Relaxed crystal structures

Sr(O2)2 (Immm), relaxed in r2SCAN:
{"group": "Immm", "cell": {"a": 5.172, "b": 5.914, "c": 4.575}, "sites": [["Sr", "2c", 0.5, 0.5, 0], ["O", "8n", 0.215, 0.1121, 0]]}

Sr(O2)2 (I4/mcm), relaxed in r2SCAN:
{"group": "I4/mcm", "cell": {"a": 6.165, "c": 7.235}, "sites": [["Sr", "4a", 0, 0, 0.25], ["O", "16k", 0.1988, 0.5475, 0]]}

Sr8(O2)9 (P-1), relaxed in r2SCAN:
{"group": "P-1", "cell": {"a": 7.502, "b": 7.69, "c": 8.663, "alpha": 62.16, "beta": 61.79, "gamma": 88.96}, "sites": [["Sr", "2i", 0.2565, 0.305, -0.0094], ["Sr", "2i", 0.2452, 0.8066, -0.0021], ["Sr", "2i", 0.7336, 0.7827, 0.5349], ["Sr", "2i", 0.7491, 0.2982, 0.5008], ["O", "2i", 0.988, -0.0091, 0.1526], ["O", "2i", 0.8642, 0.8496, 0.1729], ["O", "2i", 0.989, 0.4981, 0.0918], ["O", "2i", 0.4823, 0.9077, 0.0962], ["O", "2i", 0.4974, 0.4056, 0.0843], ["O", "2i", 0.9912, 0.91, 0.5914], ["O", "2i", 0.9863, 0.4092, 0.5939], ["O", "2i", 0.4807, 0.9985, 0.5941], ["O", "2i", 0.4934, 0.5041, 0.5872]]}

Sr14(O2)15 (P-1), relaxed in r2SCAN:
{"group": "P-1", "cell": {"a": 8.445, "b": 10.263, "c": 8.441, "alpha": 104.75, "beta": 77.52, "gamma": 73.7}, "sites": [["Sr", "2i", 0.3074, 0.0964, 0.9444], ["Sr", "2i", 0.442, 0.3832, 0.8097], ["Sr", "2i", 0.5783, 0.6739, 0.6675], ["Sr", "2i", 0.732, 0.9527, 0.5176], ["Sr", "2i", 0.8608, 0.2601, 0.413], ["Sr", "2i", 0.0117, 0.5222, 0.2317], ["Sr", "2i", 0.1535, 0.8147, 0.0875], ["O", "2i", 0.0306, 0.0867, 0.1121], ["O", "2i", 0.8881, 0.0536, 0.1474], ["O", "2i", 0.1599, 0.3428, 0.9262], ["O", "2i", 0.1285, 0.2327, 0.7946], ["O", "2i", 0.2946, 0.6257, 0.7756], ["O", "2i", 0.2767, 0.5087, 0.6407], ["O", "2i", 0.4512, 0.9128, 0.6312], ["O", "2i", 0.4156, 0.8029, 0.5026], ["O", "2i", 0.9901, 0.0031, 0.5908], ["O", "2i", 0.1324, 0.2988, 0.4599], ["O", "2i", 0.1534, 0.2837, 0.2757], ["O", "2i", 0.2802, 0.568, 0.291], ["O", "2i", 0.294, 0.5697, 0.1128], ["O", "2i", 0.414, 0.8647, 0.1672], ["O", "2i", 0.4414, 0.8484, 0.9808]]}

Sr12(O2)13 (P-1), relaxed in r2SCAN:
{"group": "P-1", "cell": {"a": 7.512, "b": 3.856, "c": 19.537, "alpha": 89.64, "beta": 99.18, "gamma": 89.88}, "sites": [["Sr", "2i", 0.2516, 0.5976, -0.007], ["Sr", "2i", 0.0865, 0.1184, 0.1791], ["Sr", "2i", 0.5816, 0.9169, 0.1707], ["Sr", "2i", 0.4199, 0.4107, 0.3377], ["Sr", "2i", 0.9153, 0.6, 0.3368], ["Sr", "2i", 0.2496, 0.9057, 0.5], ["O", "2i", 0.1181, 0.0856, 0.0513], ["O", "2i", 0.9974, 0.8381, 0.0569], ["O", "2i", 0.5463, 0.9085, 0.032], ["O", "2i", 0.3924, 0.4199, 0.2072], ["O", "2i", 0.287, 0.6062, 0.1472], ["O", "2i", 0.8772, 0.5978, 0.2028], ["O", "2i", 0.7812, 0.4121, 0.1406], ["O", "2i", 0.2184, 0.912, 0.3685], ["O", "2i", 0.1165, 0.098, 0.3075], ["O", "2i", 0.7186, 0.0944, 0.368], ["O", "2i", 0.6175, 0.9151, 0.3059], ["O", "2i", 0.5506, 0.5905, 0.5308], ["O", "2i", 0.0506, 0.4087, 0.531]]}

Sr12(O2)13 (P-1), relaxed in r2SCAN:
{"group": "P-1", "cell": {"a": 7.5, "b": 7.686, "c": 10.144, "alpha": 78.16, "beta": 77.01, "gamma": 89.31}, "sites": [["Sr", "2i", 0.2553, 0.3034, 0.9972], ["Sr", "2i", 0.2487, 0.8014, -0.0041], ["Sr", "2i", 0.908, 0.9621, 0.3558], ["Sr", "2i", 0.9176, 0.4697, 0.3308], ["Sr", "2i", 0.4194, 0.8714, 0.3292], ["Sr", "2i", 0.4164, 0.3738, 0.3353], ["O", "2i", 0.0453, 0.0357, 0.102], ["O", "2i", 0.9274, 0.9018, 0.1145], ["O", "2i", 0.0196, 0.5301, 0.0612], ["O", "2i", 0.5156, 0.9385, 0.0634], ["O", "2i", 0.5201, 0.4378, 0.0621], ["O", "2i", 0.1905, 0.1094, 0.3927], ["O", "2i", 0.149, 0.2341, 0.2719], ["O", "2i", 0.185, 0.6079, 0.4026], ["O", "2i", 0.1495, 0.7273, 0.2758], ["O", "2i", 0.6824, 0.1991, 0.3992], ["O", "2i", 0.6523, 0.1419, 0.2727], ["O", "2i", 0.682, 0.6943, 0.395], ["O", "2i", 0.6423, 0.6333, 0.2731]]}

Sr12(O2)13 (P-1), relaxed in r2SCAN:
{"group": "P-1", "cell": {"a": 8.401, "b": 8.566, "c": 8.248, "alpha": 79.94, "beta": 99.93, "gamma": 77.92}, "sites": [["Sr", "2i", 0.9696, 0.2794, 0.7123], ["Sr", "2i", 0.2999, 0.9464, 0.0488], ["Sr", "2i", 0.6272, 0.6191, 0.383], ["Sr", "2i", 0.9652, 0.3022, 0.2332], ["Sr", "2i", 0.6353, 0.6155, 0.8849], ["Sr", "2i", 0.301, 0.949, 0.551], ["O", "2i", 1.0067, 0.1408, 0.012], ["O", "2i", 0.0159, 0.0256, 0.1468], ["O", "2i", 0.3906, 0.1923, 0.9021], ["O", "2i", 0.2862, 0.1358, 0.7686], ["O", "2i", 0.6633, 0.4237, 0.6714], ["O", "2i", 0.677, 0.2481, 0.6616], ["O", "2i", 0.0615, 0.5207, 0.5634], ["O", "2i", 0.0546, 0.5283, 0.0635], ["O", "2i", 0.325, 0.7474, 0.8404], ["O", "2i", 0.3442, 0.5727, 0.8253], ["O", "2i", 0.7167, 0.858, 0.7276], ["O", "2i", 0.6102, 0.8015, 0.5968], ["O", "2i", 0.9928, 0.0885, 0.4994]]}

Sr12(O2)13 (P-1), relaxed in r2SCAN:
{"group": "P-1", "cell": {"a": 4.11, "b": 3.858, "c": 40.181, "alpha": 89.03, "beta": 89.05, "gamma": 62.08}, "sites": [["Sr", "2i", 0.2487, 0.4594, 0.0404], ["Sr", "2i", 0.7466, 0.014, 0.1211], ["Sr", "2i", 0.2439, 0.9329, 0.2018], ["Sr", "2i", 0.7418, 0.4873, 0.2826], ["Sr", "2i", 0.2391, 0.4055, 0.3633], ["Sr", "2i", 0.7393, 0.9379, 0.4452], ["O", "2i", 0.7967, 0.4079, 0.4841], ["O", "2i", 0.1373, 0.3081, 0.4739], ["O", "2i", 0.8904, 0.1407, 0.0134], ["O", "2i", 0.3886, 0.7, 0.0941], ["O", "2i", 0.6067, 0.7734, 0.0674], ["O", "2i", 0.8856, 0.6141, 0.1748], ["O", "2i", 0.1049, 0.3328, 0.1481], ["O", "2i", 0.3839, 0.1733, 0.2556], ["O", "2i", 0.6019, 0.2469, 0.2288], ["O", "2i", 0.8799, 0.0869, 0.3363], ["O", "2i", 0.1003, 0.8061, 0.3096], ["O", "2i", 0.3867, 0.6349, 0.4172], ["O", "2i", 0.5945, 0.7211, 0.3902]]}

Sr12(O2)13 (P-1), relaxed in r2SCAN:
{"group": "P-1", "cell": {"a": 7.552, "b": 3.854, "c": 22.008, "alpha": 90.1, "beta": 119.67, "gamma": 89.45}, "sites": [["Sr", "2i", 0.2253, 0.6132, 0.0878], ["Sr", "2i", 0.7237, 0.9065, 0.0906], ["Sr", "2i", 0.2383, 0.1017, 0.2531], ["Sr", "2i", 0.7391, 0.4053, 0.2539], ["Sr", "2i", 0.2474, 0.5933, 0.418], ["Sr", "2i", 0.7462, 0.9086, 0.4177], ["O", "2i", 0.1647, 0.1037, 0.0028], ["O", "2i", 0.0497, 0.8572, 0.958], ["O", "2i", 0.5845, 0.4061, 1.0001], ["O", "2i", 0.0636, 0.6041, 0.1678], ["O", "2i", 0.9052, 0.417, 0.1767], ["O", "2i", 0.5635, 0.908, 0.167], ["O", "2i", 0.4019, 0.1005, 0.174], ["O", "2i", 0.0737, 0.0896, 0.3315], ["O", "2i", 0.9128, 0.9101, 0.3402], ["O", "2i", 0.5735, 0.4155, 0.3305], ["O", "2i", 0.4129, 0.5928, 0.3405], ["O", "2i", 0.0805, 0.5884, 0.4955], ["O", "2i", 0.5805, 0.9128, 0.4949]]}

Sr14(O2)15 (P-1), relaxed in r2SCAN:
{"group": "P-1", "cell": {"a": 4.108, "b": 3.85, "c": 46.73, "alpha": 91.55, "beta": 90.26, "gamma": 62.11}, "sites": [["Sr", "2i", 0.249, 0.2963, 0.0347], ["Sr", "2i", 0.7464, 0.2512, 0.1042], ["Sr", "2i", 0.2443, 0.8438, 0.1737], ["Sr", "2i", 0.7418, 0.7987, 0.2432], ["Sr", "2i", 0.2397, 0.3913, 0.3127], ["Sr", "2i", 0.7371, 0.3455, 0.3821], ["Sr", "2i", 0.2374, 0.9166, 0.4527], ["O", "2i", 0.2948, 0.4044, 0.4862], ["O", "2i", 0.6356, 0.2992, 0.4774], ["O", "2i", 0.8903, 0.9702, 0.0115], ["O", "2i", 0.3875, 0.9205, 0.081], ["O", "2i", 0.6078, 0.627, 0.058], ["O", "2i", 0.8857, 0.5177, 0.1505], ["O", "2i", 0.105, 0.5773, 0.1275], ["O", "2i", 0.3829, 0.468, 0.2199], ["O", "2i", 0.6032, 0.1745, 0.197], ["O", "2i", 0.8811, 0.0651, 0.2894], ["O", "2i", 0.1004, 0.1249, 0.2664], ["O", "2i", 0.3774, 0.0149, 0.3589], ["O", "2i", 0.5987, 0.722, 0.3359], ["O", "2i", 0.884, 0.601, 0.4286], ["O", "2i", 0.0931, 0.6731, 0.4054]]}

SrO2 (C2/c), relaxed in HSE06:
{"group": "C2/c", "cell": {"a": 7.457, "b": 3.77, "c": 7.458, "beta": 122.58}, "sites": [["Sr", "4e", 0, 0.5804, 0.25], ["O", "8f", 0.9009, 0.08, 0.9797]]}

Sr12(O2)13 (P-1), relaxed in r2SCAN:
{"group": "P-1", "cell": {"a": 4.162, "b": 3.796, "c": 38.895, "alpha": 88.63, "beta": 87.56, "gamma": 63.78}, "sites": [["Sr", "2i", 0.2459, 0.4424, 0.0402], ["Sr", "2i", 0.7474, 0.0176, 0.1209], ["Sr", "2i", 0.2393, 0.9024, 0.2012], ["Sr", "2i", 0.7407, 0.4777, 0.2819], ["Sr", "2i", 0.2327, 0.3621, 0.3623], ["Sr", "2i", 0.7384, 0.9307, 0.4432], ["O", "2i", 0.8133, 0.3874, 0.4836], ["O", "2i", 0.1425, 0.3167, 0.4727], ["O", "2i", 0.1829, 0.9852, 0.996], ["O", "2i", 0.6771, 0.5626, 0.0771], ["O", "2i", 0.3163, 0.8974, 0.084], ["O", "2i", 0.1763, 0.4452, 0.1571], ["O", "2i", 0.8104, 0.4748, 0.165], ["O", "2i", 0.6705, 0.0225, 0.2382], ["O", "2i", 0.3096, 0.3574, 0.245], ["O", "2i", 0.1694, 0.905, 0.3181], ["O", "2i", 0.8036, 0.9349, 0.3261], ["O", "2i", 0.6638, 0.4808, 0.3995], ["O", "2i", 0.3035, 0.8174, 0.4058]]}
